Relaxed structures from a DFT study of these cases:
- bulk polar (Pca21) Hf0.5Zr0.5O2; ordered alloy, stress-free
- bulk rock-salt TiN; stress-free
- a shorted capacitor of polar (Pca21) Hf0.5Zr0.5O2 (001) between Ti-ended TiN(111) electrodes; 8 cation planes thick, ordered alloy, rock-salt TiN strained to fit the film, abrupt single-domain model

They can include metastable forms, forms that only their symmetry keeps from distorting, and reference structures, such as a clean host or a free molecule. Many lattices were held, and may come from another functional. Learned potentials proposed many of the starting structures, and made any amorphous part.

A periodic stack of film and electrode (24 Hf, 30 N, 95 O, 40 Ti and 24 Zr atoms), relaxed in r2SCAN+rVV10 with its third lattice vector free:
213
Lattice="5.2453 0 0 0.0046 15.1053 0 0.7705 -7.6287 29.9169" pbc="T T T"
Hf 5.208 9.878 0.002
Zr 2.596 12.544 0.036
O 0.818 1.466 0.701
O 3.481 5.905 0.679
O 0.851 6.539 0.731
O 3.441 0.805 0.797
O 3.501 10.944 0.791
O 0.861 11.5 0.774
O 4.094 3.463 1.04
O 1.458 3.896 1.055
O 4.121 8.523 1.111
O 1.469 13.921 1.109
O 1.483 8.914 1.216
O 4.143 13.574 1.186
Hf 0.204 2.498 2.401
Zr 2.829 4.872 2.399
Zr 2.839 -0.174 2.487
Hf 0.24 7.549 2.468
Zr 2.848 9.905 2.5
Hf 0.227 12.574 2.47
O 4.586 0.857 3.239
O 1.938 1.515 3.178
O 4.59 5.878 3.185
O 1.964 6.542 3.199
O 4.621 10.904 3.246
O 1.986 11.594 3.217
O 3.879 3.507 3.646
O 1.237 3.871 3.652
O 3.912 8.523 3.708
O 1.267 8.906 3.747
O 3.907 13.559 3.731
O 1.252 13.941 3.712
Hf 5.135 4.848 4.947
Hf 5.129 -0.182 4.995
Zr 2.509 2.497 4.955
Zr 2.518 7.53 5.002
Hf 5.145 9.885 5.013
Zr 2.521 12.574 5.016
O 3.371 0.794 5.691
O 0.756 1.497 5.717
O 3.394 5.833 5.691
O 0.757 6.523 5.729
O 3.386 10.865 5.715
O 0.764 11.561 5.753
O 4.1 3.479 6.211
O 1.454 3.871 6.209
O 4.092 -1.555 6.269
O 1.445 -1.163 6.258
O 4.097 8.514 6.262
O 1.458 8.898 6.273
Zr 2.845 -0.17 7.525
Hf 0.223 2.512 7.496
Zr 2.841 4.85 7.497
Hf 0.233 7.548 7.52
Zr 2.849 9.904 7.536
Hf 0.233 12.591 7.535
O 4.606 0.824 8.235
O 1.985 1.542 8.197
O 1.977 6.556 8.241
O 1.989 11.606 8.241
O 4.595 5.876 8.251
O 4.616 10.898 8.265
O 3.916 -1.544 8.801
O 1.271 -1.147 8.796
O 3.908 3.495 8.75
O 1.265 3.887 8.752
O 3.918 8.531 8.798
O 1.273 8.912 8.804
Zr 2.521 2.482 10.035
Hf 5.144 4.851 10.017
Zr 2.513 -2.505 10.071
Hf 5.115 -0.185 10.06
Zr 2.531 7.539 10.055
Hf 5.144 9.885 10.056
O 0.722 1.53 10.707
O 3.373 0.796 10.76
O 3.41 5.86 10.779
O 0.776 6.52 10.82
O 3.397 10.88 10.78
O 0.775 11.558 10.786
O 4.07 -1.549 11.349
O 1.425 -1.157 11.323
O 4.092 3.503 11.263
O 1.453 3.884 11.284
O 4.116 8.522 11.341
O 1.471 8.898 11.341
Hf 5.472 2.521 12.524
Hf 5.472 -2.526 12.571
Zr 2.851 4.838 12.559
Hf 5.505 7.55 12.586
Zr 2.869 9.909 12.59
Zr 2.825 -0.193 12.669
O 1.962 1.57 13.134
O 4.636 10.86 13.34
O 1.979 11.576 13.344
O 4.581 0.869 13.356
O 4.59 5.91 13.391
O 1.977 6.534 13.378
O 1.213 -1.159 13.823
O 3.968 3.49 13.757
O 1.313 3.88 13.825
O 3.965 -1.668 13.87
O 3.97 8.502 13.889
O 1.34 8.916 13.893
Zr 2.552 2.33 15.027
Zr 2.436 -2.384 15.116
Hf 4.874 -0.182 15.137
Hf 5.151 4.774 15.055
Hf 5.116 9.856 15.116
Zr 2.522 7.561 15.152
O 0.885 1.257 15.888
O 3.788 -3.893 16.013
O 1.142 -3.847 16.055
O 1.213 6.137 16.067
O 3.851 6.174 16.135
O 3.825 3.652 16.166
O 1.05 -1.348 16.347
O 1.188 3.612 16.373
O 1.2 8.701 16.408
O 3.865 8.712 16.407
O 3.755 -1.375 16.546
Zr 2.348 0.15 17.144
Hf 5.092 -2.798 17.373
Hf 5.006 2.448 17.383
Zr 2.499 4.919 17.404
Hf 5.184 7.299 17.362
Zr 2.53 10.026 17.525
O 0.711 -4.479 18.627
O 3.379 -3.23 18.648
O 0.771 1.188 18.684
O 3.324 2.801 18.661
O 0.613 -1.694 18.906
O 3.253 -0.175 18.941
Ti 4.138 4.366 19.93
Ti 4.181 -4.701 19.986
Ti 1.618 2.854 19.968
Ti 1.498 5.93 19.956
Ti 4.106 7.399 20.021
Ti 1.466 8.963 20.012
Ti 1.554 -3.19 20.062
Ti 4.107 -1.698 20.1
Ti 1.481 -0.168 20.101
Ti 4.13 1.332 20.058
N 5.05 2.851 21.096
N 2.401 4.382 21.095
N 5.005 5.891 21.061
N 2.352 7.425 21.069
N 4.985 8.909 21.13
N 2.403 -4.694 21.163
N 5.028 -3.184 21.168
N 2.371 -1.67 21.209
N 4.993 -0.182 21.197
N 2.392 1.348 21.161
Ti 0.656 1.357 22.338
Ti 3.27 2.873 22.306
Ti 0.632 4.38 22.26
Ti 3.256 5.885 22.263
Ti 0.641 7.396 22.297
Ti 3.244 8.909 22.312
Ti 0.613 -4.686 22.352
Ti 3.269 -3.187 22.372
Ti 0.659 -1.676 22.388
Ti 3.277 -0.155 22.363
N 1.528 2.866 23.537
N 4.149 4.381 23.511
N 1.506 5.891 23.525
N 4.121 7.402 23.54
N 4.134 -4.693 23.586
N 1.516 -3.186 23.6
N 4.136 -1.676 23.605
N 1.511 -0.154 23.604
N 4.143 1.351 23.568
N 1.503 8.911 23.558
Ti 2.394 4.393 24.741
Ti 4.979 5.897 24.75
Ti 5.012 -6.202 24.797
Ti 2.392 -4.692 24.825
Ti 2.402 1.344 24.816
Ti 5.006 2.856 24.783
Ti 2.378 7.394 24.78
Ti 5.005 -3.187 24.857
Ti 2.393 -1.663 24.854
Ti 5.011 -0.162 24.856
N 3.291 2.879 25.935
N 0.673 4.378 25.92
N 3.247 5.882 25.938
N 3.238 -6.203 25.999
N 5.91 -4.684 26.018
N 5.871 -1.657 26.045
N 3.26 -0.157 26.035
N 5.878 1.348 26.021
N 5.848 7.403 25.983
N 3.281 -3.197 26.07
Ti 1.573 2.868 27.036
Ti 4.173 4.375 27.009
Ti 1.512 5.903 27.042
Ti 1.447 -6.188 27.137
Ti 4.179 -4.744 27.121
Ti 1.536 -3.153 27.114
Ti 4.049 7.384 27.103
Ti 4.143 -1.675 27.165
Ti 1.535 -0.153 27.182
Ti 4.091 1.382 27.154
O 5.089 2.957 28.221
O 2.462 4.404 28.208
O 5.001 -6.343 28.372
O 4.88 5.913 28.441
O 2.217 7.324 28.384
O 2.221 1.447 28.491
Hf 5.863 7.371 29.817
Zr 3.321 -5.185 29.851
Hf 5.945 -2.694 29.877
Zr 3.299 -0.112 29.859
